Relaxed point defects in Sc2GeS4 (Pnma)

Each is one defect in a periodic cell, named by the atoms that it adds and removes. Nearby atoms may have rearranged, and its site needn't be the most stable one. Unless it was free, the lattice is the bulk crystal's, which may come from another functional.

Hf in place of one Sc atom (Ge12HfS48Sc23, charge +1), relaxed in r2SCAN:
84
Lattice="0 -11.1556 0 -11.8687 0 0 0 0 -13.4515" pbc="T T T"
S -4.474 -8.37 -12.986
S -4.485 -4.648 -12.982
S -4.473 -0.928 -12.986
S -1.002 -8.383 -12.458
S -1.005 -4.645 -12.452
S -0.997 -0.901 -12.456
Sc -6.891 -8.38 -12.294
Sc -6.917 -4.647 -12.282
Sc -6.891 -0.917 -12.294
Hf -10.979 -10.222 -11.889
Sc -10.96 -6.488 -11.866
Sc -10.956 -2.817 -11.866
S -9.419 -8.417 -11.334
S -9.424 -0.877 -11.335
Ge -2.394 -10.19 -11.152
S -9.372 -4.653 -11.239
Ge -2.353 -6.452 -11.105
Ge -2.342 -2.781 -11.109
S -6.396 -10.226 -10.465
S -6.402 -6.515 -10.472
S -6.401 -2.782 -10.47
S -0.44 -10.22 -9.735
S -0.441 -6.503 -9.692
S -0.437 -2.784 -9.692
S -3.407 -8.375 -8.976
Ge -8.249 -6.476 -8.968
S -3.411 -4.654 -8.988
Ge -8.247 -2.819 -8.968
S -3.408 -0.929 -8.974
Ge -8.218 -10.223 -8.927
Sc -4.973 -10.228 -8.327
Sc -4.977 -6.523 -8.347
Sc -4.975 -2.785 -8.346
Sc -0.965 -8.356 -7.887
Sc -0.964 -4.646 -7.891
Sc -0.964 -0.938 -7.887
S -6.904 -8.368 -7.706
S -6.939 -4.646 -7.722
S -6.903 -0.923 -7.708
S -10.415 -8.363 -7.182
S -10.41 -4.647 -7.171
S -10.414 -0.933 -7.181
S -1.442 -10.225 -6.295
S -1.449 -6.506 -6.285
S -1.446 -2.786 -6.283
S -4.935 -10.229 -5.715
S -4.96 -6.499 -5.733
S -4.961 -2.805 -5.733
Sc -10.886 -10.226 -5.569
Sc -10.892 -6.508 -5.557
Sc -10.889 -2.786 -5.555
Sc -6.86 -8.368 -5.097
Sc -6.883 -4.647 -5.08
Sc -6.861 -0.922 -5.098
S -8.44 -10.224 -4.505
S -8.454 -6.521 -4.475
S -8.451 -2.771 -4.471
Ge -3.6 -8.367 -4.417
Ge -3.616 -4.653 -4.433
Ge -3.601 -0.939 -4.419
S -11.418 -8.375 -3.763
S -11.428 -4.65 -3.764
S -11.418 -0.925 -3.763
S -5.475 -8.364 -2.957
S -5.485 -4.65 -2.955
S -5.477 -0.934 -2.957
Ge -9.519 -8.327 -2.338
Ge -9.56 -4.658 -2.291
Ge -9.514 -0.998 -2.343
S -2.504 -10.226 -2.246
S -2.514 -6.511 -2.221
S -2.514 -2.782 -2.223
Sc -0.939 -8.367 -1.614
Sc -0.954 -4.646 -1.616
Sc -0.938 -0.93 -1.614
Sc -4.933 -10.228 -1.165
Sc -4.946 -6.506 -1.15
Sc -4.945 -2.793 -1.152
S -10.893 -10.23 -0.985
S -10.89 -6.505 -1.015
S -10.888 -2.798 -1.014
S -7.36 -10.227 -0.46
S -7.379 -6.516 -0.437
S -7.377 -2.78 -0.44

Hf in place of one Sc atom (Ge12HfS48Sc23, charge +1), relaxed in HSE06:
84
Lattice="0 -11.1556 0 -11.8687 0 0 0 0 -13.4515" pbc="T T T"
S -4.483 -8.369 -13.008
S -4.482 -4.648 -13.012
S -4.484 -0.931 -13.007
S -0.973 -8.365 -12.439
S -0.964 -4.65 -12.444
S -0.97 -0.929 -12.437
Sc -6.909 -8.366 -12.299
Sc -6.909 -4.647 -12.3
Sc -6.912 -0.93 -12.299
Sc -10.912 -6.518 -11.855
Sc -10.912 -2.795 -11.86
Sc -10.921 -10.231 -11.848
S -9.347 -8.375 -11.22
S -9.346 -4.654 -11.224
S -9.351 -0.933 -11.223
Ge -2.33 -10.219 -11.146
Ge -2.321 -6.495 -11.148
Ge -2.322 -2.786 -11.141
S -6.366 -10.225 -10.495
S -6.366 -6.506 -10.492
S -6.364 -2.789 -10.494
S -0.445 -10.227 -9.682
S -0.432 -6.51 -9.688
S -0.428 -2.788 -9.688
Ge -8.248 -10.215 -9.07
Ge -8.241 -6.485 -9.054
Ge -8.242 -2.792 -9.06
S -3.408 -4.652 -8.957
S -3.413 -8.38 -8.944
S -3.414 -0.926 -8.947
Sc -5.005 -10.23 -8.321
Sc -4.986 -6.508 -8.328
Sc -4.987 -2.799 -8.328
Sc -1.001 -8.351 -7.915
Sc -0.974 -4.651 -7.892
Sc -1.001 -0.95 -7.916
S -6.909 -8.362 -7.744
S -6.901 -4.646 -7.741
S -6.906 -0.932 -7.746
S -10.416 -4.649 -7.157
S -10.414 -8.407 -7.145
S -10.414 -0.895 -7.148
S -1.438 -6.519 -6.284
S -1.436 -2.781 -6.283
S -1.408 -10.228 -6.239
S -4.97 -10.232 -5.712
S -4.966 -6.514 -5.716
S -4.964 -2.794 -5.716
Hf -10.898 -10.229 -5.586
Sc -10.897 -6.49 -5.54
Sc -10.895 -2.81 -5.54
Sc -6.874 -8.35 -5.137
Sc -6.884 -4.647 -5.124
Sc -6.872 -0.944 -5.14
S -8.485 -10.228 -4.536
S -8.458 -6.51 -4.493
S -8.457 -2.785 -4.489
Ge -3.625 -8.361 -4.399
Ge -3.616 -4.653 -4.413
Ge -3.625 -0.943 -4.404
S -11.414 -8.398 -3.77
S -11.429 -4.65 -3.755
S -11.417 -0.903 -3.772
S -5.509 -8.37 -2.968
S -5.495 -4.65 -2.969
S -5.507 -0.93 -2.97
Ge -9.53 -8.363 -2.271
Ge -9.532 -4.647 -2.305
Ge -9.523 -0.928 -2.291
S -2.515 -10.225 -2.236
S -2.514 -6.511 -2.239
S -2.513 -2.783 -2.24
Sc -0.957 -8.372 -1.589
Sc -0.959 -4.643 -1.6
Sc -0.955 -0.921 -1.588
Sc -4.957 -10.229 -1.163
Sc -4.957 -6.51 -1.164
Sc -4.957 -2.789 -1.166
S -10.896 -10.228 -1.008
S -10.893 -6.524 -1.024
S -10.895 -2.781 -1.025
S -7.387 -10.227 -0.458
S -7.388 -6.509 -0.456
S -7.388 -2.787 -0.458

Hf in place of one Sc atom (Ge12HfS48Sc23, atomic moments summing to 0.5 μB), relaxed in HSE06:
84
Lattice="0 -11.1556 0 -11.8687 0 0 0 0 -13.4515" pbc="T T T"
S -4.499 -8.369 -13.005
S -4.491 -4.651 -13.015
S -4.498 -0.932 -13.006
S -1.003 -8.362 -12.41
S -1.058 -4.647 -12.353
S -1.001 -0.932 -12.409
Sc -6.926 -8.351 -12.304
Sc -6.923 -4.65 -12.32
Sc -6.925 -0.947 -12.304
Sc -10.966 -6.509 -11.853
Sc -10.964 -2.807 -11.854
Sc -10.952 -10.235 -11.781
S -9.365 -8.364 -11.206
S -9.368 -4.655 -11.222
S -9.366 -0.948 -11.207
Ge -2.348 -10.212 -11.15
Ge -2.365 -6.477 -11.091
Ge -2.358 -2.789 -11.091
S -6.377 -10.226 -10.515
S -6.372 -6.496 -10.51
S -6.37 -2.8 -10.511
S -0.485 -10.226 -9.656
S -0.457 -6.503 -9.656
S -0.453 -2.792 -9.654
Ge -8.259 -10.215 -9.092
Ge -8.261 -6.478 -9.09
Ge -8.259 -2.792 -9.093
S -3.433 -8.379 -8.93
S -3.415 -4.654 -8.932
S -3.431 -0.932 -8.929
Sc -5.019 -10.234 -8.319
Sc -5.008 -6.511 -8.322
Sc -5.008 -2.8 -8.322
Sc -1.028 -8.334 -7.893
Sc -1.027 -0.964 -7.892
S -6.908 -8.358 -7.787
S -6.902 -4.646 -7.765
Sc -0.977 -4.65 -7.848
S -6.906 -0.936 -7.784
S -10.448 -8.387 -7.173
S -10.447 -0.913 -7.173
S -10.422 -4.649 -7.148
S -1.439 -10.226 -6.244
S -1.426 -6.516 -6.237
S -1.426 -2.781 -6.237
S -4.919 -10.231 -5.724
S -4.922 -6.509 -5.724
S -4.921 -2.795 -5.722
Hf -10.927 -10.229 -5.619
Sc -10.863 -6.489 -5.51
Sc -10.863 -2.809 -5.508
Sc -6.804 -8.318 -5.2
Sc -6.865 -4.644 -5.151
Sc -6.803 -0.972 -5.196
S -8.42 -10.221 -4.847
S -8.404 -6.518 -4.584
S -8.404 -2.773 -4.585
Ge -3.583 -8.365 -4.358
Ge -3.573 -4.647 -4.359
Ge -3.579 -0.928 -4.361
S -11.355 -8.448 -3.768
S -11.354 -0.852 -3.766
S -11.441 -4.65 -3.733
S -5.502 -8.382 -2.971
S -5.489 -4.651 -2.97
S -5.497 -0.919 -2.971
Ge -9.384 -8.849 -2.416
Ge -9.386 -0.447 -2.402
S -2.523 -6.527 -2.251
S -2.484 -10.227 -2.221
Ge -9.625 -4.653 -2.177
S -2.523 -2.773 -2.25
Sc -0.888 -8.341 -1.577
Sc -0.888 -0.955 -1.576
Sc -0.964 -4.647 -1.521
Sc -4.929 -10.229 -1.168
Sc -4.962 -6.512 -1.174
Sc -4.963 -2.79 -1.173
S -10.983 -6.446 -0.96
S -10.984 -2.86 -0.959
S -10.981 -10.23 -0.904
S -7.386 -10.228 -0.463
S -7.389 -6.511 -0.467
S -7.391 -2.788 -0.464

Al in place of one Ge atom (AlGe11S48Sc24, charge -1), loosely relaxed in r2SCAN:
84
Lattice="0 -11.1556 0 -11.8687 0 0 0 0 -13.4515" pbc="T T T"
S -4.432 -4.67 -12.95
S -4.437 -8.426 -12.929
S -4.448 -0.894 -12.944
S -0.919 -8.327 -12.516
S -0.976 -4.76 -12.533
S -1.016 -1.051 -12.465
Sc -6.951 -0.964 -12.283
Sc -6.921 -8.343 -12.185
Sc -6.872 -4.702 -12.242
Sc -10.959 -6.545 -11.97
Sc -11.069 -2.832 -12.008
Sc -11.196 -10.318 -11.741
S -9.422 -4.669 -11.652
S -9.424 -0.999 -11.407
Ge -2.241 -6.562 -11.287
Ge -3.834 -10.162 -11.195
S -9.382 -8.437 -11.028
Ge -2.455 -2.564 -10.896
S -6.14 -10.267 -10.576
S -6.45 -2.801 -10.466
S -6.521 -6.522 -10.44
S -0.437 -6.537 -9.722
S -0.444 -2.851 -9.683
S -0.518 -10.307 -9.637
Ge -8.492 -2.364 -9.272
S -3.559 -8.494 -8.89
Al -8.774 -7.618 -8.949
Ge -8.787 -5.054 -8.896
S -3.5 -4.702 -8.89
S -3.485 -1.019 -8.926
Sc -5.135 -6.576 -8.332
Sc -5.227 -10.326 -8.187
Sc -5.122 -2.866 -8.21
Sc -1.062 -8.484 -8.03
Sc -1.105 -4.714 -7.931
Sc -0.97 -0.946 -7.933
S -6.971 -8.413 -7.702
S -6.869 -1.044 -7.639
S -6.816 -4.745 -7.513
S -10.359 -8.37 -7.358
S -10.46 -4.721 -7.182
S -10.383 -1.034 -7.216
S -1.345 -10.259 -6.265
S -1.411 -6.613 -6.312
S -1.416 -2.853 -6.277
S -4.88 -6.565 -5.659
Sc -10.776 -10.329 -5.647
S -4.882 -10.22 -5.636
Sc -10.895 -6.609 -5.56
S -4.863 -2.857 -5.608
Sc -10.883 -2.803 -5.552
Sc -6.773 -8.395 -5.126
Sc -6.717 -0.953 -5.141
Sc -6.756 -4.672 -5.019
S -8.372 -10.263 -4.525
S -8.422 -6.539 -4.502
S -8.402 -2.784 -4.472
Ge -3.541 -8.233 -4.401
Ge -3.496 -4.518 -4.375
Ge -3.392 -0.782 -4.134
S -11.355 -8.518 -3.848
S -11.354 -4.755 -3.828
S -11.346 -0.975 -3.806
S -5.43 -8.354 -2.907
S -5.376 -4.663 -2.875
S -5.413 -0.961 -2.889
Ge -9.386 -1.283 -2.465
Ge -9.47 -8.709 -2.371
Ge -9.404 -5.021 -2.441
S -2.443 -2.839 -2.253
S -2.479 -10.347 -2.196
S -2.447 -6.599 -2.174
Sc -0.832 -8.46 -1.614
Sc -0.833 -4.742 -1.633
Sc -0.79 -1.017 -1.53
Sc -4.98 -10.243 -1.182
S -10.775 -6.641 -1.13
Sc -4.886 -6.506 -1.126
S -10.824 -2.89 -1.128
Sc -4.878 -2.826 -1.104
S -10.871 -10.283 -0.974
S -7.304 -6.561 -0.451
S -7.29 -2.826 -0.469
S -7.373 -10.201 -0.402

Al in place of one Ge atom (AlGe11S48Sc24, charge +1), relaxed in r2SCAN:
84
Lattice="0 -11.1556 0 -11.8687 0 0 0 0 -13.4515" pbc="T T T"
S -4.41 -8.413 -13.014
S -4.407 -4.649 -12.978
S -4.442 -0.878 -13.007
S -0.899 -8.305 -12.497
S -0.863 -4.766 -12.502
S -0.973 -1.062 -12.429
Sc -6.94 -0.93 -12.295
Sc -6.868 -8.345 -12.226
Sc -6.808 -4.675 -12.195
Sc -10.941 -6.568 -11.938
Sc -11.048 -2.81 -11.9
Sc -11.228 -10.303 -11.717
Ge -3.828 -10.158 -11.344
Ge -2.232 -6.549 -11.275
S -9.383 -0.96 -11.248
S -9.35 -8.496 -11.053
S -9.348 -4.673 -10.987
Ge -2.495 -2.523 -10.891
S -6.099 -10.245 -10.601
S -6.444 -6.544 -10.499
S -6.44 -2.713 -10.489
S -0.433 -6.57 -9.705
S -0.487 -2.847 -9.67
S -0.5 -10.301 -9.603
Ge -8.458 -2.16 -9.21
S -3.545 -8.435 -8.909
Al -8.852 -8.03 -8.879
S -3.534 -4.678 -8.91
S -3.453 -1.015 -8.922
Ge -8.873 -5.535 -8.824
Sc -5.154 -6.565 -8.383
Sc -5.123 -2.82 -8.304
Sc -5.134 -10.291 -8.23
Sc -1.115 -8.496 -7.997
Sc -1.155 -4.727 -7.954
Sc -0.971 -0.956 -7.903
S -6.946 -8.453 -7.72
S -7.021 -4.666 -7.734
S -6.893 -0.945 -7.722
S -10.414 -8.446 -7.294
S -10.447 -4.728 -7.314
S -10.372 -1.02 -7.203
S -1.419 -6.6 -6.298
S -1.386 -2.89 -6.267
S -1.372 -10.276 -6.228
S -4.883 -10.217 -5.65
S -4.944 -6.522 -5.725
S -4.971 -2.899 -5.725
Sc -10.807 -10.369 -5.56
Sc -10.851 -2.806 -5.558
Sc -10.912 -6.612 -5.544
Sc -6.733 -0.95 -5.17
Sc -6.794 -8.401 -5.129
Sc -6.802 -4.672 -5.122
S -8.374 -10.271 -4.52
S -8.446 -6.535 -4.547
S -8.402 -2.791 -4.481
Ge -3.544 -8.138 -4.414
Ge -3.535 -4.454 -4.416
Ge -3.348 -0.645 -4.167
S -11.349 -8.502 -3.817
S -11.325 -4.751 -3.834
S -11.337 -1.03 -3.771
S -5.404 -0.965 -2.951
S -5.445 -8.312 -2.943
S -5.435 -4.639 -2.939
Ge -9.354 -5.04 -2.467
Ge -9.362 -1.321 -2.423
Ge -9.456 -8.731 -2.32
S -2.476 -10.34 -2.237
S -2.436 -6.586 -2.191
S -2.426 -2.858 -2.225
Sc -0.825 -8.449 -1.606
Sc -0.809 -4.736 -1.622
Sc -0.791 -1.04 -1.52
Sc -5.001 -10.239 -1.258
Sc -4.899 -6.458 -1.174
Sc -4.895 -2.826 -1.158
S -10.741 -6.63 -1.097
S -10.88 -10.291 -0.951
S -10.785 -2.907 -1.038
S -7.379 -10.194 -0.437
S -7.327 -6.501 -0.413
S -7.316 -2.825 -0.429

Al in place of one Ge atom (AlGe11S48Sc24, atomic moments summing to 0.6 μB), loosely relaxed in r2SCAN:
84
Lattice="0 -11.1556 0 -11.8687 0 0 0 0 -13.4515" pbc="T T T"
S -4.432 -8.418 -12.962
S -4.437 -4.657 -12.959
S -4.445 -0.883 -12.964
S -0.917 -8.33 -12.504
S -0.955 -4.764 -12.523
S -0.991 -1.056 -12.455
Sc -6.95 -0.952 -12.289
Sc -6.907 -8.337 -12.204
Sc -6.871 -4.7 -12.243
Sc -10.964 -6.548 -11.962
Sc -11.063 -2.839 -11.97
Sc -11.211 -10.321 -11.715
S -9.405 -4.673 -11.439
Ge -3.834 -10.167 -11.293
Ge -2.247 -6.566 -11.276
S -9.389 -1.009 -11.246
S -9.375 -8.453 -11.032
Ge -2.47 -2.574 -10.88
S -6.123 -10.257 -10.603
S -6.518 -6.526 -10.452
S -6.449 -2.781 -10.476
S -0.441 -6.547 -9.713
S -0.459 -2.859 -9.673
S -0.518 -10.307 -9.617
Ge -8.456 -2.32 -9.242
S -3.549 -8.472 -8.887
Al -8.797 -7.774 -8.932
Ge -8.816 -5.22 -8.864
S -3.51 -4.694 -8.913
S -3.477 -1.024 -8.921
Sc -5.139 -6.579 -8.348
Sc -5.188 -10.318 -8.231
Sc -5.115 -2.859 -8.239
Sc -1.081 -8.485 -8.014
Sc -1.122 -4.721 -7.931
Sc -0.974 -0.955 -7.921
S -6.961 -8.436 -7.713
S -6.913 -1.023 -7.708
S -6.862 -4.72 -7.572
S -10.369 -8.392 -7.342
S -10.456 -4.716 -7.212
S -10.376 -1.041 -7.222
S -1.347 -10.267 -6.25
S -1.411 -6.609 -6.299
S -1.411 -2.866 -6.266
S -4.898 -10.239 -5.661
S -4.903 -6.548 -5.687
Sc -10.778 -10.351 -5.619
Sc -10.895 -6.611 -5.551
S -4.894 -2.844 -5.648
Sc -10.873 -2.808 -5.548
Sc -6.739 -0.952 -5.162
Sc -6.772 -8.39 -5.126
Sc -6.75 -4.67 -5.046
S -8.369 -10.262 -4.53
S -8.425 -6.53 -4.515
S -8.401 -2.793 -4.475
Ge -3.515 -8.128 -4.39
Ge -3.459 -4.407 -4.36
Ge -3.408 -0.667 -4.199
S -11.346 -8.519 -3.836
S -11.344 -4.758 -3.827
S -11.341 -0.996 -3.793
S -5.427 -8.334 -2.923
S -5.378 -4.641 -2.896
S -5.417 -0.949 -2.92
Ge -9.379 -5.036 -2.459
Ge -9.372 -1.31 -2.453
Ge -9.465 -8.724 -2.337
S -2.488 -10.344 -2.208
S -2.447 -6.603 -2.203
S -2.439 -2.864 -2.242
Sc -0.83 -8.469 -1.608
Sc -0.82 -4.748 -1.625
Sc -0.795 -1.026 -1.531
Sc -4.999 -10.239 -1.213
S -10.761 -6.643 -1.116
Sc -4.892 -6.483 -1.146
S -10.812 -2.896 -1.096
Sc -4.89 -2.819 -1.125
S -10.87 -10.291 -0.953
S -7.316 -6.543 -0.453
S -7.31 -2.822 -0.457
S -7.389 -10.198 -0.405

Al in place of one Ge atom (AlGe11S48Sc24, charge +1), relaxed in HSE06:
84
Lattice="0 -11.1556 0 -11.8687 0 0 0 0 -13.4515" pbc="T T T"
S -4.417 -8.425 -13.015
S -4.408 -4.648 -12.993
S -4.445 -0.868 -13.008
S -0.886 -8.297 -12.494
S -0.845 -4.771 -12.5
S -0.964 -1.061 -12.429
Sc -6.935 -0.934 -12.305
Sc -6.869 -8.334 -12.222
Sc -6.8 -4.682 -12.194
Sc -10.938 -6.569 -11.94
Sc -11.053 -2.806 -11.898
Sc -11.224 -10.304 -11.715
Ge -3.806 -10.159 -11.336
Ge -2.233 -6.547 -11.263
S -9.376 -0.967 -11.25
S -9.357 -8.486 -11.04
S -9.348 -4.67 -10.98
Ge -2.508 -2.519 -10.881
S -6.091 -10.245 -10.617
S -6.454 -6.539 -10.492
S -6.442 -2.714 -10.491
S -0.426 -6.568 -9.701
S -0.494 -2.845 -9.666
S -0.496 -10.303 -9.598
Ge -8.468 -2.172 -9.22
S -3.552 -8.428 -8.91
Al -8.851 -8.018 -8.874
S -3.532 -4.674 -8.919
S -3.452 -1.025 -8.924
Ge -8.879 -5.529 -8.83
Sc -5.162 -6.56 -8.384
Sc -5.132 -2.824 -8.3
Sc -5.137 -10.292 -8.237
Sc -1.113 -8.499 -8.002
Sc -1.151 -4.726 -7.957
Sc -0.965 -0.955 -7.902
S -6.944 -8.447 -7.719
S -7.03 -4.672 -7.731
S -6.88 -0.952 -7.724
S -10.413 -8.445 -7.289
S -10.443 -4.729 -7.313
S -10.373 -1.025 -7.193
S -1.41 -6.602 -6.303
S -1.376 -2.893 -6.269
S -1.365 -10.275 -6.226
S -4.903 -10.215 -5.655
S -4.964 -6.524 -5.722
S -4.987 -2.907 -5.721
Sc -10.804 -10.373 -5.556
Sc -10.849 -2.808 -5.553
Sc -10.907 -6.609 -5.545
Sc -6.736 -0.952 -5.173
Sc -6.797 -8.403 -5.128
Sc -6.803 -4.674 -5.12
S -8.376 -10.274 -4.509
S -8.447 -6.535 -4.539
S -8.406 -2.796 -4.474
Ge -3.541 -8.137 -4.408
Ge -3.532 -4.453 -4.412
Ge -3.339 -0.642 -4.169
S -11.342 -8.501 -3.818
S -11.318 -4.753 -3.833
S -11.333 -1.035 -3.767
S -5.4 -0.962 -2.955
S -5.446 -8.311 -2.945
S -5.432 -4.638 -2.936
Ge -9.343 -5.047 -2.473
Ge -9.35 -1.332 -2.426
Ge -9.449 -8.732 -2.325
S -2.479 -10.341 -2.244
S -2.446 -6.58 -2.208
S -2.432 -2.857 -2.236
Sc -0.825 -8.436 -1.606
Sc -0.809 -4.736 -1.622
Sc -0.79 -1.045 -1.518
Sc -5.004 -10.24 -1.259
Sc -4.904 -6.465 -1.173
Sc -4.898 -2.816 -1.158
S -10.751 -6.628 -1.1
S -10.901 -10.285 -0.96
S -10.802 -2.908 -1.04
S -7.373 -10.184 -0.435
S -7.326 -6.497 -0.414
S -7.312 -2.838 -0.429

Al in place of one Ge atom (AlGe11S48Sc24, atomic moments summing to 0.6 μB), relaxed in HSE06:
84
Lattice="0 -11.1556 0 -11.8687 0 0 0 0 -13.4515" pbc="T T T"
S -4.429 -8.424 -12.975
S -4.438 -4.661 -12.972
S -4.454 -0.886 -12.978
S -0.918 -8.321 -12.502
S -0.944 -4.774 -12.522
S -0.988 -1.052 -12.451
Sc -6.942 -0.948 -12.281
Sc -6.888 -8.344 -12.198
Sc -6.867 -4.698 -12.238
Sc -10.966 -6.551 -11.977
Sc -11.072 -2.845 -11.977
Sc -11.221 -10.313 -11.721
S -9.416 -4.674 -11.432
Ge -3.806 -10.174 -11.296
Ge -2.25 -6.564 -11.254
S -9.393 -1.016 -11.264
S -9.372 -8.458 -11.053
Ge -2.499 -2.557 -10.866
S -6.106 -10.261 -10.593
S -6.518 -6.524 -10.456
S -6.451 -2.778 -10.469
S -0.434 -6.55 -9.71
S -0.476 -2.853 -9.675
S -0.514 -10.301 -9.615
Ge -8.47 -2.31 -9.26
S -3.552 -8.473 -8.889
Al -8.798 -7.776 -8.925
Ge -8.814 -5.214 -8.867
S -3.509 -4.692 -8.914
S -3.468 -1.03 -8.912
Sc -5.144 -6.583 -8.35
Sc -5.183 -10.317 -8.218
Sc -5.112 -2.858 -8.227
Sc -1.083 -8.484 -8.009
Sc -1.126 -4.719 -7.934
Sc -0.966 -0.954 -7.918
S -6.96 -8.431 -7.712
S -6.897 -1.026 -7.703
S -6.857 -4.722 -7.581
S -10.377 -8.395 -7.333
S -10.459 -4.72 -7.212
S -10.38 -1.044 -7.207
S -1.413 -6.609 -6.298
S -1.41 -2.868 -6.265
S -1.342 -10.266 -6.247
S -4.919 -10.234 -5.653
S -4.924 -6.557 -5.682
Sc -10.779 -10.35 -5.611
Sc -10.898 -6.615 -5.551
S -4.911 -2.849 -5.637
Sc -10.878 -2.807 -5.543
Sc -6.739 -0.953 -5.166
Sc -6.778 -8.393 -5.129
Sc -6.745 -4.674 -5.058
S -8.373 -10.268 -4.518
S -8.429 -6.533 -4.509
S -8.407 -2.8 -4.469
Ge -3.513 -8.116 -4.373
Ge -3.45 -4.395 -4.346
Ge -3.398 -0.654 -4.195
S -11.343 -8.519 -3.83
S -11.334 -4.761 -3.827
S -11.332 -0.994 -3.787
S -5.431 -8.331 -2.927
S -5.378 -4.645 -2.906
S -5.415 -0.952 -2.928
Ge -9.363 -5.045 -2.466
Ge -9.354 -1.322 -2.461
Ge -9.459 -8.729 -2.342
S -2.439 -2.858 -2.252
S -2.487 -10.34 -2.213
S -2.447 -6.6 -2.218
Sc -0.826 -8.461 -1.601
Sc -0.816 -4.747 -1.626
Sc -0.79 -1.021 -1.531
Sc -5.001 -10.243 -1.223
Sc -4.892 -6.482 -1.155
S -10.775 -6.637 -1.129
S -10.831 -2.895 -1.101
Sc -4.89 -2.824 -1.138
S -10.892 -10.283 -0.958
S -7.299 -2.812 -0.453
S -7.377 -10.199 -0.407
S -7.309 -6.546 -0.444

Al in place of one Ge atom (AlGe11S48Sc24, charge -1), relaxed in HSE06:
84
Lattice="0 -11.1556 0 -11.8687 0 0 0 0 -13.4515" pbc="T T T"
S -4.434 -4.674 -12.958
S -4.456 -0.901 -12.953
S -4.431 -8.43 -12.941
S -0.927 -8.323 -12.512
S -0.975 -4.771 -12.532
S -1.022 -1.043 -12.46
Sc -6.947 -0.959 -12.275
Sc -6.901 -8.348 -12.177
Sc -6.874 -4.702 -12.244
Sc -10.967 -6.546 -11.987
Sc -11.082 -2.839 -12.019
Sc -11.208 -10.318 -11.748
S -9.437 -4.671 -11.67
S -9.437 -1.01 -11.44
Ge -2.251 -6.558 -11.267
Ge -3.8 -10.165 -11.205
S -9.378 -8.441 -11.05
Ge -2.485 -2.553 -10.881
S -6.115 -10.269 -10.568
S -6.46 -2.803 -10.458
S -6.522 -6.514 -10.445
S -0.436 -6.54 -9.721
S -0.463 -2.849 -9.686
S -0.516 -10.302 -9.633
Ge -8.507 -2.364 -9.283
S -3.553 -8.493 -8.894
Al -8.783 -7.612 -8.943
Ge -8.78 -5.047 -8.905
S -3.499 -4.697 -8.898
S -3.476 -1.025 -8.921
Sc -5.134 -6.581 -8.338
Sc -5.214 -10.319 -8.177
Sc -5.116 -2.865 -8.199
Sc -1.06 -8.481 -8.024
Sc -1.109 -4.712 -7.932
Sc -0.965 -0.948 -7.932
S -6.967 -8.406 -7.701
S -6.842 -1.039 -7.622
S -6.806 -4.749 -7.523
S -10.367 -8.372 -7.344
S -10.463 -4.728 -7.179
S -10.391 -1.039 -7.196
S -1.343 -10.259 -6.264
S -1.42 -6.611 -6.31
S -1.418 -2.855 -6.273
S -4.892 -6.57 -5.656
Sc -10.779 -10.331 -5.636
S -4.892 -10.208 -5.625
Sc -10.905 -6.612 -5.559
S -4.875 -2.866 -5.597
Sc -10.891 -2.806 -5.544
Sc -6.777 -8.393 -5.128
Sc -6.708 -0.952 -5.135
Sc -6.748 -4.675 -5.032
S -8.372 -10.267 -4.516
S -8.427 -6.538 -4.494
S -8.403 -2.79 -4.47
Ge -3.539 -8.226 -4.388
Ge -3.49 -4.515 -4.368
Ge -3.373 -0.773 -4.129
S -11.35 -8.517 -3.838
S -11.348 -4.758 -3.826
S -11.343 -0.975 -3.799
S -5.432 -8.352 -2.91
S -5.375 -4.669 -2.885
S -5.402 -0.964 -2.895
Ge -9.372 -1.302 -2.474
Ge -9.459 -8.71 -2.37
Ge -9.392 -5.027 -2.45
S -2.444 -2.832 -2.256
S -2.482 -10.344 -2.199
S -2.446 -6.597 -2.19
Sc -0.828 -8.453 -1.604
Sc -0.832 -4.742 -1.632
Sc -0.788 -1.01 -1.528
Sc -4.982 -10.25 -1.185
S -10.787 -6.633 -1.143
Sc -4.882 -6.505 -1.132
S -10.847 -2.888 -1.135
Sc -4.874 -2.832 -1.113
S -10.89 -10.273 -0.978
S -7.278 -2.813 -0.466
S -7.361 -10.2 -0.401
S -7.295 -6.567 -0.446
